Relaxed surfaces of TaRu3C (Pm-3m)

Miller indices refer to the conventional cell with roughly a = 4.0 Å. A slab's termination, or an adsorbate's site, needn't be the most stable one. Unless it was free, the lattice is the bulk crystal's, which may come from another functional.

A (100) slab (4 C, 12 Ru and 4 Ta atoms), relaxed in r2SCAN with the first 10 atoms held:
20
Lattice="4.0256 0 0 0 4.0256 0 0 0 28.9895" pbc="T T F"
Ta 0 0 11.476
Ru 2.013 2.013 11.476
Ru 2.013 0 13.488
Ru 0 2.013 13.488
C 2.013 2.013 13.488
Ta 0 0 15.501
Ru 2.013 2.013 15.501
Ru 2.013 0 17.514
Ru 0 2.013 17.514
C 2.013 2.013 17.514
Ru 2.013 2.013 7.355
Ta 0 0 7.524
C 2.013 2.013 9.177
Ru 2.013 0 9.554
Ru 0 2.013 9.554
Ru 2.013 2.013 19.5
Ta 0 0 19.698
Ru 2.013 0 21.385
Ru 0 2.013 21.385
C 2.013 2.013 21.779

A (100) slab (8 C, 24 Ru and 8 Ta atoms), relaxed in r2SCAN:
40
Lattice="4.0256 0 0 0 8.0511 0 0 0 31.0023" pbc="T T F"
Ru 2.013 6.729 7.235
Ta 0 0.032 7.775
C 2.013 5.894 8.992
C 2.013 2.025 9.143
Ru 0 1.936 9.592
Ru 2.013 3.983 9.645
Ru 0 6.079 9.572
Ru 2.013 8.003 9.622
Ta 0 3.998 11.389
Ta 0 8.014 11.4
Ru 2.013 1.924 11.506
Ru 2.013 5.984 11.511
C 2.013 6.01 13.439
Ru 0 1.988 13.541
C 2.013 1.985 13.456
Ru 0 5.992 13.54
Ru 2.013 8.017 13.55
Ru 2.013 3.993 13.557
Ru 2.013 1.982 15.5
Ta 0 3.989 15.493
Ru 2.013 6.008 15.502
Ta 0 8.014 15.509
Ru 2.013 8.019 17.445
Ru 0 1.966 17.462
Ru 2.013 3.992 17.453
Ru 0 6.014 17.461
C 2.013 6.01 17.546
C 2.013 1.984 17.564
Ru 2.013 1.958 19.491
Ru 2.013 5.95 19.497
Ta 0 3.988 19.602
Ta 0 8.023 19.614
Ru 0 2.053 21.43
Ru 2.013 3.977 21.381
Ru 0 5.961 21.41
Ru 2.013 8.009 21.357
C 2.013 6.051 21.86
C 2.013 1.869 22.01
Ta 0 4.057 23.228
Ru 2.013 2.704 23.768

A (111) slab (12 C, 36 Ru and 12 Ta atoms), relaxed in r2SCAN:
60
Lattice="5.693 0 0 0 9.8606 0 0 0 28.845" pbc="T T F"
C 0 9.844 7.541
Ru 1.337 0.751 8.718
Ru 4.357 0.751 8.718
Ta 0 3.377 8.749
Ru 2.847 3.448 8.718
Ru 1.523 5.714 8.757
Ru 4.17 5.714 8.757
Ta 2.847 8.135 8.786
Ru 0 8.306 8.753
C 2.847 1.741 9.535
C 0 6.507 9.595
Ta 0 0.005 10.807
Ta 2.847 4.928 10.83
Ru 2.847 0.034 10.939
Ru 1.441 2.468 10.936
Ru 4.252 2.468 10.936
Ru 0 4.894 10.931
Ru 1.431 7.395 10.94
Ru 4.262 7.395 10.94
C 2.847 8.252 12.044
C 0 3.254 12.072
Ta 2.847 1.642 13.27
Ru 0 1.665 13.304
Ru 1.4 4.091 13.299
Ru 4.293 4.091 13.299
Ta 0 6.578 13.31
Ru 2.847 6.615 13.305
Ru 1.448 9.026 13.305
Ru 4.245 9.026 13.305
C 2.847 4.941 14.404
C 0 9.849 14.441
Ru 1.447 0.84 15.546
Ru 4.246 0.84 15.546
Ru 2.847 3.265 15.541
Ru 1.399 5.765 15.54
Ru 4.294 5.765 15.54
Ru 0 8.176 15.54
Ta 2.847 8.213 15.535
Ta 0 3.288 15.575
C 2.847 1.676 16.773
C 0 6.539 16.801
Ru 2.847 0.036 17.914
Ru 1.405 2.463 17.909
Ru 4.288 2.463 17.909
Ru 0 4.896 17.906
Ru 1.415 7.396 17.905
Ru 4.278 7.396 17.905
Ta 0 0.002 18.015
Ta 2.847 4.925 18.038
C 2.847 8.284 19.25
C 0 3.189 19.31
Ru 0 1.482 20.127
Ta 2.847 1.553 20.096
Ru 1.51 4.179 20.127
Ru 4.183 4.179 20.127
Ru 2.847 6.485 20.092
Ta 0 6.656 20.059
Ru 1.323 9.077 20.088
Ru 4.37 9.077 20.088
C 2.847 4.947 21.304

A (211) slab (7 C, 21 Ru and 7 Ta atoms), relaxed in r2SCAN with the first 12 atoms held:
35
Lattice="5.693 0 0 0 6.9725 0 0 0 26.404" pbc="T T F"
Ru 1.423 2.324 11.559
Ru 4.27 2.324 11.559
C 0 1.162 12.38
Ta 0 4.648 12.38
Ru 2.847 4.648 12.38
Ru 1.423 0 13.202
Ru 4.27 0 13.202
Ru 0 2.324 14.024
Ta 2.847 2.324 14.024
C 2.847 5.81 14.024
Ru 1.423 4.648 14.845
Ru 4.27 4.648 14.845
Ru 0 3.992 7.563
Ta 2.847 4.837 7.801
C 0 5.747 8.229
Ru 1.467 0.048 8.483
Ru 4.226 0.048 8.483
Ru 2.847 2.408 9.043
Ta 0 2.228 9.248
Ru 1.384 4.672 9.933
Ru 4.309 4.672 9.933
C 2.847 3.51 10.631
Ta 2.847 6.965 10.652
Ru 0 6.916 10.822
Ru 2.847 0.011 15.601
Ta 0 0.008 15.729
C 0 3.413 15.846
Ru 1.514 2.279 16.363
Ru 4.179 2.279 16.363
Ta 2.847 4.86 17.139
Ru 0 4.841 17.22
C 2.847 1.462 17.681
Ru 1.442 6.954 17.948
Ru 4.251 6.954 17.948
C 0 6.157 18.863

A (110) slab (10 C, 30 Ru and 10 Ta atoms), relaxed in r2SCAN:
50
Lattice="5.693 0 0 0 8.0511 0 0 0 29.1326" pbc="T T F"
Ru 1.236 6.038 7.642
Ru 4.457 6.038 7.642
C 2.847 6.038 8.629
C 2.847 2.013 8.661
Ta 0 4.169 8.938
Ta 0 7.907 8.938
Ru 2.847 0.066 9.034
Ru 2.847 3.96 9.034
Ru 1.382 6.038 10.291
Ru 4.311 6.038 10.291
Ru 1.504 2.013 10.375
Ru 4.189 2.013 10.375
Ta 2.847 0.04 11.639
C 0 2.013 11.645
Ta 2.847 3.986 11.639
C 0 6.038 11.72
Ru 0 0.015 11.754
Ru 0 4.01 11.754
Ru 1.418 2.013 13.157
Ru 4.275 2.013 13.157
Ru 1.411 6.038 13.161
Ru 4.283 6.038 13.161
Ta 0 0 14.566
Ru 2.847 0 14.566
C 2.847 2.013 14.563
Ta 0 4.026 14.566
Ru 2.847 4.026 14.566
C 2.847 6.038 14.569
Ru 1.411 2.013 15.972
Ru 4.283 2.013 15.972
Ru 1.418 6.038 15.975
Ru 4.275 6.038 15.975
C 0 2.013 17.413
Ru 0 4.041 17.378
Ru 0 8.036 17.378
Ta 2.847 4.065 17.493
C 0 6.038 17.488
Ta 2.847 8.011 17.493
Ru 1.382 2.013 18.841
Ru 4.311 2.013 18.841
Ru 1.504 6.038 18.758
Ru 4.189 6.038 18.758
Ru 2.847 4.092 20.098
Ru 2.847 7.985 20.098
Ta 0 0.144 20.195
Ta 0 3.882 20.195
C 2.847 2.013 20.503
C 2.847 6.038 20.472
Ru 1.236 2.013 21.49
Ru 4.457 2.013 21.49

A (310) slab (16 C, 48 Ru and 16 Ta atoms), relaxed in r2SCAN:
80
Lattice="8.0511 0 0 0 12.73 0 0 0 25.084" pbc="T T F"
Ru 6.038 6.071 7.455
Ru 2.013 0.706 7.731
C 2.013 11.427 7.893
C 6.038 11.424 8.03
Ta 0.031 4.877 8.339
Ta 3.994 4.877 8.339
Ru 4.059 11.49 8.308
Ru 8.018 11.49 8.308
Ru 2.013 3.13 8.739
Ru 6.038 3.391 8.746
C 6.038 7.545 8.733
Ru 2.013 9.623 8.87
Ru 6.038 9.606 8.901
C 2.013 7.625 9.038
Ta 0.07 1.183 9.361
Ta 3.955 1.183 9.361
Ru 4.038 7.599 9.434
Ru 8.039 7.599 9.434
Ru 2.013 5.774 10.025
Ru 6.038 12.112 10.043
Ru 6.038 5.812 10.078
Ru 2.013 12.173 10.058
Ta 0.001 10.158 10.515
Ta 4.024 10.158 10.515
C 2.013 3.792 10.562
C 6.038 3.822 10.615
Ru 0.013 3.862 10.706
Ru 4.013 3.862 10.706
Ru 2.013 8.243 11.237
Ru 2.013 1.911 11.33
Ru 6.038 1.928 11.29
Ru 6.038 8.269 11.272
Ta 4.034 6.424 11.805
Ta 8.043 6.424 11.805
Ru 4.036 0.047 11.909
Ru 8.04 0.047 11.909
C 6.038 0.027 11.959
C 2.013 12.71 11.983
Ru 6.038 4.483 12.53
Ru 2.013 10.802 12.544
Ru 6.038 10.839 12.54
Ru 2.013 4.428 12.554
C 2.013 8.884 13.125
C 6.038 8.931 13.101
Ru 0.011 8.864 13.175
Ru 4.015 8.864 13.175
Ta 0.008 2.487 13.279
Ta 4.017 2.487 13.279
Ru 2.013 0.642 13.812
Ru 6.038 0.668 13.847
Ru 2.013 6.983 13.794
Ru 6.038 7 13.754
Ru 4.039 5.049 14.378
Ru 8.038 5.049 14.378
C 2.013 5.089 14.469
C 6.038 5.119 14.522
Ta 4.027 11.483 14.569
Ta 8.05 11.483 14.569
Ru 2.013 3.099 15.006
Ru 2.013 9.529 15.041
Ru 6.038 9.468 15.026
Ru 6.038 3.137 15.059
Ru 0.012 1.312 15.65
Ru 4.013 1.312 15.65
Ta 4.096 7.728 15.723
Ta 7.981 7.728 15.723
C 6.038 1.286 16.046
Ru 2.013 12.035 16.183
Ru 6.038 12.018 16.214
Ru 2.013 5.52 16.338
Ru 6.038 5.781 16.345
C 2.013 1.366 16.351
Ta 4.057 4.034 16.745
Ta 8.02 4.034 16.745
Ru 0.033 10.151 16.776
Ru 3.993 10.151 16.776
C 2.013 10.217 17.054
C 6.038 10.214 17.191
Ru 6.038 8.205 17.353
Ru 2.013 2.84 17.629

A (100) slab (16 C, 48 Ru and 16 Ta atoms), relaxed in r2SCAN:
80
Lattice="5.693 0 0 0 11.386 0 0 0 31.0023" pbc="T T F"
Ru 2.847 0.534 7.31
Ru 0 2.312 7.31
Ta 2.847 2.854 7.794
Ta 0 11.378 7.794
C 0 3.004 9.127
C 2.847 5.769 9.088
C 0 8.464 9.088
C 2.847 11.229 9.127
Ru 1.423 1.423 9.52
Ru 4.27 1.423 9.52
Ru 1.463 4.286 9.616
Ru 4.23 4.286 9.616
Ru 1.423 7.116 9.64
Ru 4.27 7.116 9.64
Ru 1.383 9.946 9.616
Ru 4.31 9.946 9.616
Ta 2.847 2.917 11.415
Ta 0 5.78 11.396
Ta 2.847 8.453 11.396
Ta 0 11.316 11.415
Ru 2.847 0.057 11.474
Ru 0 2.789 11.474
Ru 2.847 5.697 11.541
Ru 0 8.536 11.541
C 0 2.848 13.415
C 2.847 11.385 13.415
Ru 1.423 1.423 13.544
Ru 4.27 1.423 13.544
Ru 1.435 4.253 13.533
Ru 4.258 4.253 13.533
C 2.847 5.693 13.486
C 0 8.539 13.486
Ru 1.411 9.979 13.533
Ru 4.282 9.979 13.533
Ru 1.423 7.116 13.557
Ru 4.27 7.116 13.557
Ta 0 0 15.476
Ru 0 2.848 15.485
Ta 2.847 2.847 15.476
Ta 0 5.693 15.526
Ru 2.847 5.691 15.517
Ru 0 8.541 15.517
Ta 2.847 8.54 15.526
Ru 2.847 11.384 15.485
Ru 1.423 1.423 17.446
Ru 4.27 1.423 17.446
C 2.847 0 17.516
C 0 2.846 17.516
Ru 1.411 4.286 17.469
Ru 4.282 4.286 17.469
Ru 1.423 7.116 17.458
Ru 4.27 7.116 17.458
Ru 1.435 9.946 17.469
Ru 4.258 9.946 17.469
C 2.847 5.691 17.588
C 0 8.541 17.588
Ru 2.847 0.004 19.461
Ru 0 2.843 19.461
Ru 2.847 5.75 19.529
Ru 0 8.482 19.529
Ta 0 0.087 19.606
Ta 2.847 2.76 19.606
Ta 0 5.623 19.587
Ta 2.847 8.61 19.587
Ru 1.423 1.423 21.362
Ru 4.27 1.423 21.362
Ru 1.383 4.253 21.386
Ru 4.31 4.253 21.386
Ru 1.463 9.979 21.386
Ru 4.23 9.979 21.386
Ru 1.423 7.116 21.482
Ru 4.27 7.116 21.482
C 2.847 0.076 21.914
C 0 2.771 21.914
C 2.847 5.536 21.875
C 0 8.697 21.875
Ta 0 5.685 23.209
Ta 2.847 8.547 23.209
Ru 2.847 6.227 23.693
Ru 0 8.006 23.693
